Relaxed surfaces of La2Pd4Zn3 (Cmce)

Miller indices refer to the conventional cell with roughly a = 5.7 Å, b = 16.0 Å, c = 7.6 Å. A slab's termination, or an adsorbate's site, needn't be the most stable one. Unless it was free, the lattice is the bulk crystal's, which may come from another functional.

A (041) slab with C added as an adsorbate (CLa24Pd48Zn36), relaxed in RPBE with the first 59 atoms held:
109
Lattice="11.5098 0 0 -2.8774 17.4678 0 0 0 26.3869" pbc="T T F"
Zn 5.754 13.764 6.748
La 0.001 9.911 6.813
La 5.754 10.019 6.808
Zn 1.552 7.095 7.084
Zn 4.261 7.122 7.088
Zn 7.247 7.121 7.084
Zn 9.96 7.094 7.081
Pd 2.88 9.378 7.573
Pd 8.63 9.374 7.57
Pd 2.883 4.845 7.904
Pd 8.626 4.845 7.901
La 2.85 12.748 8.048
La 8.661 12.745 8.038
Zn 2.872 17.414 8.409
Zn 8.635 17.413 8.408
Pd 1.433 2.156 8.549
Pd 10.077 2.157 8.545
Pd -1.411 15.191 8.506
Pd 1.405 15.192 8.502
Pd 4.321 15.203 8.467
Pd 7.187 15.201 8.469
Pd 4.321 2.155 8.554
Pd 7.186 2.154 8.551
La 0.001 4.785 8.856
La 5.754 4.776 8.856
Pd -0.003 12.562 8.915
Pd 5.757 12.514 9.09
Pd 0 8.064 9.238
Pd 5.754 8.079 9.26
Zn -1.399 10.331 9.617
Zn 1.396 10.334 9.62
Zn 4.319 10.309 9.631
Zn 7.192 10.306 9.626
La 2.875 7.116 10.013
La 8.634 7.116 10.009
La 0.002 17.189 10.095
La 5.752 17.208 10.1
Zn 2.875 3.482 10.225
Zn 8.634 3.48 10.222
Zn -1.42 14.01 10.805
Zn 1.409 14.011 10.802
Zn 4.334 14.04 10.814
Zn 7.187 14.04 10.815
Pd 2.881 16.266 10.975
Pd 8.629 16.274 10.989
Pd 2.872 11.771 11.293
Pd 8.638 11.764 11.291
La 0.004 2.041 11.37
La 5.75 2.038 11.406
Zn 0 6.864 11.943
Zn 5.755 6.864 11.943
Pd -1.426 9.024 11.917
Pd 1.427 9.028 11.919
Pd 4.328 9.018 11.933
Pd 7.182 9.015 11.93
Pd 1.426 4.705 11.97
Pd 4.327 4.714 11.957
Pd 7.181 4.711 11.954
Pd 10.083 4.701 11.968
La -0.001 11.685 12.504
La 5.752 11.699 12.468
Pd 8.65 1.956 12.569
Pd 2.863 2.044 12.69
Pd 0.004 14.933 12.89
Pd 5.745 14.926 12.912
Zn -1.441 17.201 13.072
Zn 1.435 17.188 13.064
Zn 4.304 17.169 13.072
Zn 7.22 17.181 13.076
Zn 8.636 10.299 13.635
Zn 2.866 10.227 13.676
La 8.651 6.736 13.82
La 2.862 13.981 13.783
La 8.642 13.993 13.795
La 2.859 6.522 13.936
Zn 7.172 3.381 14.223
Zn 10.115 3.402 14.236
Zn 1.293 3.46 14.366
Zn 4.429 3.454 14.352
Pd 5.862 5.672 14.68
Pd 5.76 1.184 14.816
Pd 0.001 1.164 14.89
Pd -0.116 5.664 14.976
La 0.026 8.973 15.047
La 5.717 8.981 14.989
Pd -1.434 11.585 15.347
Pd 1.426 11.578 15.344
Pd 4.303 11.571 15.342
Pd 7.171 11.577 15.333
Pd 7.241 15.934 15.339
Pd 4.274 15.947 15.385
Pd -1.471 16.03 15.379
Pd 1.408 16.003 15.395
Zn -0.016 13.794 15.477
Zn 5.742 13.766 15.456
La 2.847 1.028 15.816
La 8.69 0.956 15.968
Pd 2.882 8.827 15.99
Pd 8.603 9.029 15.978
Pd 8.593 4.633 16.06
Pd 2.874 4.4 16.251
Zn 4.363 6.512 16.809
Zn 7.195 6.756 16.756
Zn 9.847 6.819 16.81
Zn 1.58 6.581 16.864
Zn 2.815 17.352 17.139
C 8.647 2.881 17.409
La 6.297 3.466 17.387
La -0.554 3.602 17.369

A (041) slab with C added as an adsorbate (CLa24Pd48Zn36), relaxed in RPBE with the first 59 atoms held:
109
Lattice="11.5098 0 0 -2.8774 17.4678 0 0 0 26.3869" pbc="T T F"
Zn 5.754 13.764 6.748
La 0.001 9.911 6.813
La 5.754 10.019 6.808
Zn 1.552 7.095 7.084
Zn 4.261 7.122 7.088
Zn 7.247 7.121 7.084
Zn 9.96 7.094 7.081
Pd 2.88 9.378 7.573
Pd 8.63 9.374 7.57
Pd 2.883 4.845 7.904
Pd 8.626 4.845 7.901
La 2.85 12.748 8.048
La 8.661 12.745 8.038
Zn 2.872 17.414 8.409
Zn 8.635 17.413 8.408
Pd 1.433 2.156 8.549
Pd 10.077 2.157 8.545
Pd -1.411 15.191 8.506
Pd 1.405 15.192 8.502
Pd 4.321 15.203 8.467
Pd 7.187 15.201 8.469
Pd 4.321 2.155 8.554
Pd 7.186 2.154 8.551
La 0.001 4.785 8.856
La 5.754 4.776 8.856
Pd -0.003 12.562 8.915
Pd 5.757 12.514 9.09
Pd 0 8.064 9.238
Pd 5.754 8.079 9.26
Zn -1.399 10.331 9.617
Zn 1.396 10.334 9.62
Zn 4.319 10.309 9.631
Zn 7.192 10.306 9.626
La 2.875 7.116 10.013
La 8.634 7.116 10.009
La 0.002 17.189 10.095
La 5.752 17.208 10.1
Zn 2.875 3.482 10.225
Zn 8.634 3.48 10.222
Zn -1.42 14.01 10.805
Zn 1.409 14.011 10.802
Zn 4.334 14.04 10.814
Zn 7.187 14.04 10.815
Pd 2.881 16.266 10.975
Pd 8.629 16.274 10.989
Pd 2.872 11.771 11.293
Pd 8.638 11.764 11.291
La 0.004 2.041 11.37
La 5.75 2.038 11.406
Zn 0 6.864 11.943
Zn 5.755 6.864 11.943
Pd -1.426 9.024 11.917
Pd 1.427 9.028 11.919
Pd 4.328 9.018 11.933
Pd 7.182 9.015 11.93
Pd 1.426 4.705 11.97
Pd 4.327 4.714 11.957
Pd 7.181 4.711 11.954
Pd 10.083 4.701 11.968
La 5.758 11.711 12.461
Pd 2.856 1.961 12.608
Pd 8.655 1.957 12.604
La 0 11.644 12.557
Pd 0.01 14.91 12.905
Pd 5.744 14.937 12.905
Zn -1.45 17.163 13.072
Zn 1.439 17.158 13.076
Zn 4.302 17.167 13.076
Zn 7.219 17.168 13.072
Zn 2.857 10.258 13.66
Zn 8.655 10.256 13.658
La 2.875 13.993 13.8
La 8.634 13.996 13.797
La 2.877 6.587 13.889
La 8.633 6.584 13.888
Zn 4.329 3.406 14.244
Zn 7.175 3.403 14.24
Zn 1.39 3.421 14.311
Zn 10.123 3.419 14.309
Pd 5.755 5.658 14.541
Pd -0.001 5.768 14.46
Pd 0.005 1.172 14.842
Pd 5.749 1.213 14.803
La 5.755 8.964 14.941
La -0.003 8.863 15.322
Pd 4.332 11.613 15.308
Pd 7.182 11.613 15.305
Pd -1.439 11.597 15.355
Pd 1.438 11.597 15.354
Pd -1.469 16.01 15.388
Pd 1.437 16.023 15.43
Pd 4.316 16.028 15.427
Pd 7.235 16.017 15.388
Zn -0.002 13.798 15.495
Zn 5.758 13.818 15.479
La 8.702 0.997 15.843
La 2.806 0.998 15.855
Pd 3.015 8.993 15.989
Pd 8.494 8.991 15.985
Pd 3.028 4.384 16.332
Pd 8.48 4.381 16.326
C 0 6.545 16.542
Zn 4.446 6.661 16.819
Zn 7.064 6.659 16.818
Zn 1.945 6.778 16.998
Zn 9.564 6.776 16.997
La 5.754 3.718 17.096
La 0 4.218 17.13
Zn 2.877 17.446 17.146
